Relaxed structures: Fm-3m SrF2(111) on P-3m1 SrMg2Bi2(0001)

4 cells of SrF2(111) on 3 of SrMg2Bi2(0001), with [1-10] along [1-100]; the film is strained by +1.7% and +1.7% in the plane and −1.5% along its normal. The learned potential PET-MAD placed the film on the substrate, for up to three pairs of terminations. DFT then relaxed up to 6 Å on each side of the interface, with the rest of the substrate held and the rest of the film rigid, and the same atoms of each slab alone.

The interface (18 Bi, 48 F, 18 Mg and 33 Sr atoms), relaxed in r2SCAN+rVV10:
117
Lattice="0 8.3066 0 -7.1937 -4.1533 0 0 0 56" pbc="T T F"
Mg -4.798 -2.765 7.243
Mg -2.4 1.388 7.243
Mg -0.003 5.541 7.243
Bi -2.398 -1.383 7.814
Bi -4.796 2.771 7.814
Bi 0 2.771 7.814
Sr -7.19 -4.151 9.943
Sr -4.792 0.002 9.943
Sr -2.394 4.156 9.943
Bi -4.796 -2.769 11.973
Bi -2.398 1.384 11.973
Bi 0 5.538 11.973
Mg -2.398 -1.384 12.934
Mg -4.796 2.769 12.934
Mg 0 2.769 12.934
Mg -4.796 -2.769 14.924
Mg -2.398 1.384 14.924
Mg 0 5.538 14.924
Bi -2.398 -1.384 15.884
Bi -4.796 2.769 15.884
Bi 0 2.769 15.884
Sr -4.796 0 17.898
Sr 0 0 17.898
Sr -2.398 4.153 17.898
Bi -4.796 -2.769 19.912
Bi -2.398 1.384 19.912
Bi 0 5.538 19.912
Mg -2.398 -1.384 20.873
Mg -4.796 2.769 20.873
Mg 0 2.769 20.873
Mg -4.796 -2.769 22.863
Mg -2.398 1.384 22.863
Mg 0 5.538 22.863
Bi -2.398 -1.384 23.823
Bi -4.796 2.769 23.823
Bi 0 2.769 23.823
Sr -4.864 0.02 25.836
Sr -7.181 4.085 25.837
Sr -2.347 4.196 25.839
Bi -4.798 -2.768 27.696
Bi -2.406 1.377 27.676
Bi -0.009 5.535 28.597
Mg -2.662 -1.22 28.742
Mg -0.022 2.448 28.736
Mg -4.522 2.911 28.737
F -3.331 -0.867 30.569
F -0.002 1.7 30.565
F -3.89 3.303 30.568
Sr -2.41 1.377 31.454
Sr -5.972 -0.594 31.688
Sr -6.117 3.43 31.688
Sr -2.338 5.445 31.688
F -1.267 -0.514 32.344
F -4.621 1.335 32.342
F -1.342 3.312 32.343
F -4.81 -2.777 32.361
F -0.014 5.529 32.387
F -5.988 -0.74 34.083
F -2.413 1.376 34.061
F -5.985 3.491 34.083
F -2.457 5.531 34.083
Sr -4.812 1.38 34.839
Sr -1.209 3.453 34.84
Sr -1.214 7.602 34.839
Sr -4.81 -2.777 34.885
F -3.611 -0.7 35.653
F -0.014 1.376 35.653
F -3.611 3.453 35.653
F -0.014 5.529 35.653
F -4.811 -2.776 37.333
F -1.214 -0.7 37.333
F -4.811 1.377 37.333
F -1.214 3.454 37.333
Sr -3.611 -0.7 38.136
Sr -0.014 1.377 38.136
Sr -3.611 3.454 38.136
Sr -0.014 5.53 38.136
F -6.009 -0.7 38.938
F -2.412 1.376 38.938
F -6.009 3.453 38.938
F -2.412 5.529 38.938
F -3.612 -0.7 40.617
F -0.015 1.377 40.617
F -3.612 3.454 40.617
F -0.015 5.53 40.617
Sr -6.009 -0.7 41.42
Sr -2.412 1.377 41.42
Sr -6.009 3.454 41.42
Sr -2.412 5.53 41.42
F -4.81 -2.777 42.223
F -1.213 -0.701 42.223
F -4.81 1.376 42.223
F -1.213 3.453 42.223
F -6.01 -0.699 43.902
F -2.413 1.377 43.902
F -6.01 3.454 43.902
F -2.413 5.53 43.902
Sr -4.814 -2.776 44.708
Sr -1.217 -0.7 44.708
Sr -4.814 1.377 44.708
Sr -1.217 3.454 44.708
F -3.61 -0.699 45.517
F -0.013 1.378 45.517
F -3.61 3.454 45.517
F -0.013 5.531 45.517
F -4.808 -2.776 47.169
F -1.211 -0.699 47.169
F -4.808 1.377 47.169
F -1.211 3.454 47.169
Sr -3.61 -0.7 47.974
Sr -0.013 1.377 47.974
Sr -3.61 3.453 47.974
Sr -0.013 5.53 47.974
F -6.005 -0.697 48.75
F -2.408 1.38 48.75
F -6.005 3.456 48.75
F -2.408 5.533 48.75

The strained slab of Fm-3m SrF2(111) alone (48 F and 24 Sr atoms), relaxed in r2SCAN+rVV10:
72
Lattice="0 8.3066 0 -7.1937 -4.1533 0 0 0 32" pbc="T T F"
F -3.628 -0.71 7.024
F -0.031 1.367 7.024
F -3.628 3.444 7.024
F -0.031 5.52 7.024
Sr -6.026 -0.709 7.802
Sr -2.429 1.368 7.802
Sr -6.026 3.444 7.802
Sr -2.429 5.521 7.802
F -4.826 -2.785 8.609
F -1.229 -0.709 8.609
F -4.826 1.368 8.609
F -1.229 3.445 8.609
F -6.026 -0.707 10.259
F -2.429 1.369 10.259
F -6.026 3.446 10.259
F -2.429 5.522 10.259
Sr -4.827 -2.783 11.073
Sr -1.23 -0.707 11.073
Sr -4.827 1.37 11.073
Sr -1.23 3.446 11.073
F -3.628 -0.707 11.879
F -0.031 1.37 11.879
F -3.628 3.447 11.879
F -0.031 5.523 11.879
F -4.828 -2.783 13.559
F -1.231 -0.706 13.559
F -4.828 1.371 13.559
F -1.231 3.447 13.559
Sr -3.628 -0.706 14.361
Sr -0.031 1.371 14.361
Sr -3.628 3.447 14.361
Sr -0.031 5.524 14.361
F -6.026 -0.707 15.164
F -2.429 1.37 15.164
F -6.026 3.446 15.164
F -2.429 5.523 15.164
F -3.629 -0.706 16.843
F -0.032 1.371 16.843
F -3.629 3.447 16.843
F -0.032 5.524 16.843
Sr -6.026 -0.706 17.646
Sr -2.429 1.371 17.646
Sr -6.026 3.447 17.646
Sr -2.429 5.524 17.646
F -4.827 -2.783 18.449
F -1.23 -0.707 18.449
F -4.827 1.37 18.449
F -1.23 3.447 18.449
F -6.027 -0.706 20.128
F -2.43 1.371 20.128
F -6.027 3.447 20.128
F -2.43 5.524 20.128
Sr -4.831 -2.782 20.934
Sr -1.234 -0.706 20.934
Sr -4.831 1.371 20.934
Sr -1.234 3.447 20.934
F -3.627 -0.705 21.743
F -0.03 1.371 21.743
F -3.627 3.448 21.743
F -0.03 5.525 21.743
F -4.825 -2.782 23.395
F -1.228 -0.706 23.395
F -4.825 1.371 23.395
F -1.228 3.448 23.395
Sr -3.627 -0.706 24.2
Sr -0.03 1.37 24.2
Sr -3.627 3.447 24.2
Sr -0.03 5.523 24.2
F -6.022 -0.703 24.976
F -2.425 1.373 24.976
F -6.022 3.45 24.976
F -2.425 5.527 24.976
